Relaxed structures: Y4In3GaSe2

A uniaxial stress strained Y4In3GaSe2 along [010]. Positive strain is tensile. Indices refer to the conventional cell of the ordered crystal (Pm). On the hexagonal axes of the simpler crystal in which In and Ga aren't told apart, [010] is of the type <11-20>. The atoms and the rest of the lattice relaxed, so that the only stress is the imposed one.

Y4In3GaSe2 (Pm), relaxed in r2SCAN+SOC (our DFT code):
{"group": "Pm", "cell": {"a": 7.529, "b": 4.338, "c": 8.08, "beta": 108.08}, "sites": [["Ga", "1b", 0.6934, 0.5, 0.5727], ["In", "1a", 0.1828, 0, 0.5553], ["In", "1a", 0.8019, 0, 0.4503], ["In", "1b", 0.3307, 0.5, 0.443], ["Se", "1a", 0.9968, 0, 0.0013], ["Se", "1b", 0.5022, 0.5, 0.9964], ["Y", "1a", 0.3998, 0, 0.1993], ["Y", "1a", 0.5993, 0, 0.7791], ["Y", "1b", 0.0867, 0.5, 0.7847], ["Y", "1b", 0.9063, 0.5, 0.2179]]}

Y4In3GaSe2 (Pm), +0.8% uniaxial strain along [010], relaxed in r2SCAN (our DFT code):
{"group": "Pm", "cell": {"a": 7.516, "b": 4.374, "c": 8.047, "beta": 107.93}, "sites": [["Ga", "1b", 0.6941, 0.5, 0.5728], ["In", "1a", 0.1831, 0, 0.5548], ["In", "1a", 0.8014, 0, 0.4502], ["In", "1b", 0.3306, 0.5, 0.4434], ["Se", "1a", 0.9967, 0, 0.0012], ["Se", "1b", 0.5021, 0.5, 0.9966], ["Y", "1a", 0.3989, 0, 0.1988], ["Y", "1a", 0.5998, 0, 0.7797], ["Y", "1b", 0.0876, 0.5, 0.7851], ["Y", "1b", 0.9057, 0.5, 0.2175]]}

Y4In3GaSe2 (Pm), +0.8% uniaxial strain along [010], relaxed in PBEsol (our DFT code):
{"group": "Pm", "cell": {"a": 7.497, "b": 4.363, "c": 7.753, "beta": 108.58}, "sites": [["Ga", "1b", 0.6952, 0.5, 0.5729], ["In", "1a", 0.1809, 0, 0.5508], ["In", "1a", 0.801, 0, 0.4511], ["In", "1b", 0.3323, 0.5, 0.4465], ["Se", "1a", 0.9966, 0, 0.0009], ["Se", "1b", 0.5019, 0.5, 0.9963], ["Y", "1a", 0.3964, 0, 0.1921], ["Y", "1a", 0.6011, 0, 0.7866], ["Y", "1b", 0.091, 0.5, 0.7929], ["Y", "1b", 0.9035, 0.5, 0.21]]}

Y4In3GaSe2 (Pm), +0.8% uniaxial strain along [010], relaxed in HSE06 (our DFT code):
{"group": "Pm", "cell": {"a": 7.531, "b": 4.384, "c": 7.969, "beta": 108.14}, "sites": [["Ga", "1b", 0.6939, 0.5, 0.5718], ["In", "1a", 0.1825, 0, 0.5531], ["In", "1a", 0.8021, 0, 0.4511], ["In", "1b", 0.3306, 0.5, 0.445], ["Se", "1a", 0.9967, 0, 0.001], ["Se", "1b", 0.5021, 0.5, 0.9967], ["Y", "1a", 0.3983, 0, 0.1971], ["Y", "1a", 0.6002, 0, 0.7818], ["Y", "1b", 0.0886, 0.5, 0.7872], ["Y", "1b", 0.9049, 0.5, 0.2152]]}

Y4In3GaSe2 (Pm), +1.6% uniaxial strain along [010], relaxed in r2SCAN (our DFT code):
{"group": "Pm", "cell": {"a": 7.501, "b": 4.409, "c": 8.012, "beta": 107.78}, "sites": [["Ga", "1b", 0.6946, 0.5, 0.5727], ["In", "1a", 0.1834, 0, 0.5543], ["In", "1a", 0.8012, 0, 0.4502], ["In", "1b", 0.3304, 0.5, 0.4438], ["Se", "1a", 0.9966, 0, 0.001], ["Se", "1b", 0.5021, 0.5, 0.9968], ["Y", "1a", 0.3982, 0, 0.1985], ["Y", "1a", 0.6002, 0, 0.78], ["Y", "1b", 0.0883, 0.5, 0.7853], ["Y", "1b", 0.9051, 0.5, 0.2173]]}

Y4In3GaSe2 (Pm), +1.6% uniaxial strain along [010], relaxed in PBEsol (our DFT code):
{"group": "Pm", "cell": {"a": 7.484, "b": 4.397, "c": 7.717, "beta": 108.43}, "sites": [["Ga", "1b", 0.6955, 0.5, 0.5725], ["In", "1a", 0.1814, 0, 0.5504], ["In", "1a", 0.8009, 0, 0.4513], ["In", "1b", 0.332, 0.5, 0.4469], ["Se", "1a", 0.9966, 0, 0.0009], ["Se", "1b", 0.5018, 0.5, 0.9964], ["Y", "1a", 0.396, 0, 0.1918], ["Y", "1a", 0.6014, 0, 0.787], ["Y", "1b", 0.0915, 0.5, 0.7931], ["Y", "1b", 0.903, 0.5, 0.2097]]}

Y4In3GaSe2 (Pm), +1.6% uniaxial strain along [010], relaxed in HSE06 (our DFT code):
{"group": "Pm", "cell": {"a": 7.518, "b": 4.419, "c": 7.934, "beta": 108.01}, "sites": [["Ga", "1b", 0.6945, 0.5, 0.5717], ["In", "1a", 0.1828, 0, 0.5525], ["In", "1a", 0.8018, 0, 0.4511], ["In", "1b", 0.3305, 0.5, 0.4456], ["Se", "1a", 0.9966, 0, 0.0009], ["Se", "1b", 0.502, 0.5, 0.9969], ["Y", "1a", 0.3976, 0, 0.1968], ["Y", "1a", 0.6006, 0, 0.7822], ["Y", "1b", 0.0894, 0.5, 0.7874], ["Y", "1b", 0.9043, 0.5, 0.2149]]}

Y4In3GaSe2 (Pm), +2.4% uniaxial strain along [010], relaxed in r2SCAN (our DFT code):
{"group": "Pm", "cell": {"a": 7.488, "b": 4.443, "c": 7.98, "beta": 107.64}, "sites": [["Ga", "1b", 0.6951, 0.5, 0.5726], ["In", "1a", 0.1837, 0, 0.5538], ["In", "1a", 0.8009, 0, 0.4502], ["In", "1b", 0.3302, 0.5, 0.4443], ["Se", "1a", 0.9965, 0, 0.0009], ["Se", "1b", 0.502, 0.5, 0.997], ["Y", "1a", 0.3975, 0, 0.1983], ["Y", "1a", 0.6006, 0, 0.7804], ["Y", "1b", 0.0891, 0.5, 0.7854], ["Y", "1b", 0.9045, 0.5, 0.2171]]}

Y4In3GaSe2 (Pm), +2.4% uniaxial strain along [010], relaxed in PBEsol (our DFT code):
{"group": "Pm", "cell": {"a": 7.471, "b": 4.432, "c": 7.683, "beta": 108.28}, "sites": [["Ga", "1b", 0.6958, 0.5, 0.5721], ["In", "1a", 0.1818, 0, 0.5501], ["In", "1a", 0.8008, 0, 0.4515], ["In", "1b", 0.3316, 0.5, 0.4472], ["Se", "1a", 0.9966, 0, 0.0009], ["Se", "1b", 0.5017, 0.5, 0.9966], ["Y", "1a", 0.3955, 0, 0.1916], ["Y", "1a", 0.6017, 0, 0.7875], ["Y", "1b", 0.092, 0.5, 0.7933], ["Y", "1b", 0.9024, 0.5, 0.2094]]}

Y4In3GaSe2 (Pm), +2.4% uniaxial strain along [010], relaxed in r2SCAN+SOC (our DFT code):
{"group": "Pm", "cell": {"a": 7.486, "b": 4.442, "c": 7.981, "beta": 107.64}, "sites": [["Ga", "1b", 0.6949, 0.5, 0.5724], ["In", "1a", 0.1839, 0, 0.554], ["In", "1a", 0.801, 0, 0.4503], ["In", "1b", 0.33, 0.5, 0.4442], ["Se", "1a", 0.9965, 0, 0.001], ["Se", "1b", 0.502, 0.5, 0.997], ["Y", "1a", 0.3977, 0, 0.1987], ["Y", "1a", 0.6006, 0, 0.7801], ["Y", "1b", 0.0889, 0.5, 0.7851], ["Y", "1b", 0.9044, 0.5, 0.2173]]}

Y4In3GaSe2 (Pm), +2.4% uniaxial strain along [010], relaxed in MS-B86bl (VASP):
{"group": "Pm", "cell": {"a": 7.521, "b": 4.461, "c": 7.915, "beta": 107.81}, "sites": [["Ga", "1b", 0.6981, 0.5, 0.5716], ["In", "1a", 0.1807, 0, 0.5487], ["In", "1a", 0.7999, 0, 0.4504], ["In", "1b", 0.3337, 0.5, 0.45], ["Se", "1a", 0.9953, 0, 0], ["Se", "1b", 0.5016, 0.5, 0.9975], ["Y", "1a", 0.3955, 0, 0.1973], ["Y", "1a", 0.5991, 0, 0.7812], ["Y", "1b", 0.091, 0.5, 0.7879], ["Y", "1b", 0.9049, 0.5, 0.2156]]}

Y4In3GaSe2 (Pm), +2.4% uniaxial strain along [010], relaxed in HSE06 (our DFT code):
{"group": "Pm", "cell": {"a": 7.505, "b": 4.454, "c": 7.903, "beta": 107.88}, "sites": [["Ga", "1b", 0.6949, 0.5, 0.5715], ["In", "1a", 0.1831, 0, 0.552], ["In", "1a", 0.8015, 0, 0.4511], ["In", "1b", 0.3303, 0.5, 0.446], ["Se", "1a", 0.9965, 0, 0.0007], ["Se", "1b", 0.5019, 0.5, 0.9971], ["Y", "1a", 0.3969, 0, 0.1966], ["Y", "1a", 0.601, 0, 0.7827], ["Y", "1b", 0.0902, 0.5, 0.7876], ["Y", "1b", 0.9037, 0.5, 0.2147]]}

Y4In3GaSe2 (Pm), +2.4% uniaxial strain along [010], other dimensions held, relaxed in r2SCAN (our DFT code):
{"group": "Pm", "cell": {"a": 7.531, "b": 4.443, "c": 8.08, "beta": 108.09}, "sites": [["Ga", "1b", 0.6945, 0.5, 0.5727], ["In", "1a", 0.1843, 0, 0.555], ["In", "1a", 0.8014, 0, 0.4506], ["In", "1b", 0.3294, 0.5, 0.4431], ["Se", "1a", 0.9967, 0, 0.0011], ["Se", "1b", 0.5019, 0.5, 0.997], ["Y", "1a", 0.3978, 0, 0.1997], ["Y", "1a", 0.6011, 0, 0.7789], ["Y", "1b", 0.0887, 0.5, 0.7839], ["Y", "1b", 0.9042, 0.5, 0.2181]]}

Y4In3GaSe2 (Pm), +2.4% uniaxial strain along [010], other dimensions held, relaxed in PBEsol (our DFT code):
{"group": "Pm", "cell": {"a": 7.512, "b": 4.432, "c": 7.79, "beta": 108.75}, "sites": [["Ga", "1b", 0.6955, 0.5, 0.5726], ["In", "1a", 0.1821, 0, 0.5509], ["In", "1a", 0.801, 0, 0.4518], ["In", "1b", 0.3311, 0.5, 0.4463], ["Se", "1a", 0.9966, 0, 0.0008], ["Se", "1b", 0.5018, 0.5, 0.9966], ["Y", "1a", 0.3956, 0, 0.1924], ["Y", "1a", 0.6021, 0, 0.7863], ["Y", "1b", 0.0919, 0.5, 0.7923], ["Y", "1b", 0.9023, 0.5, 0.21]]}

Y4In3GaSe2 (Pm), +2.4% uniaxial strain along [010], other dimensions held, relaxed in HSE06 (our DFT code):
{"group": "Pm", "cell": {"a": 7.545, "b": 4.454, "c": 8.006, "beta": 108.29}, "sites": [["Ga", "1b", 0.6944, 0.5, 0.5717], ["In", "1a", 0.1837, 0, 0.5533], ["In", "1a", 0.802, 0, 0.4515], ["In", "1b", 0.3295, 0.5, 0.4447], ["Se", "1a", 0.9967, 0, 0.001], ["Se", "1b", 0.5019, 0.5, 0.997], ["Y", "1a", 0.3971, 0, 0.1979], ["Y", "1a", 0.6014, 0, 0.7811], ["Y", "1b", 0.0899, 0.5, 0.786], ["Y", "1b", 0.9034, 0.5, 0.2157]]}
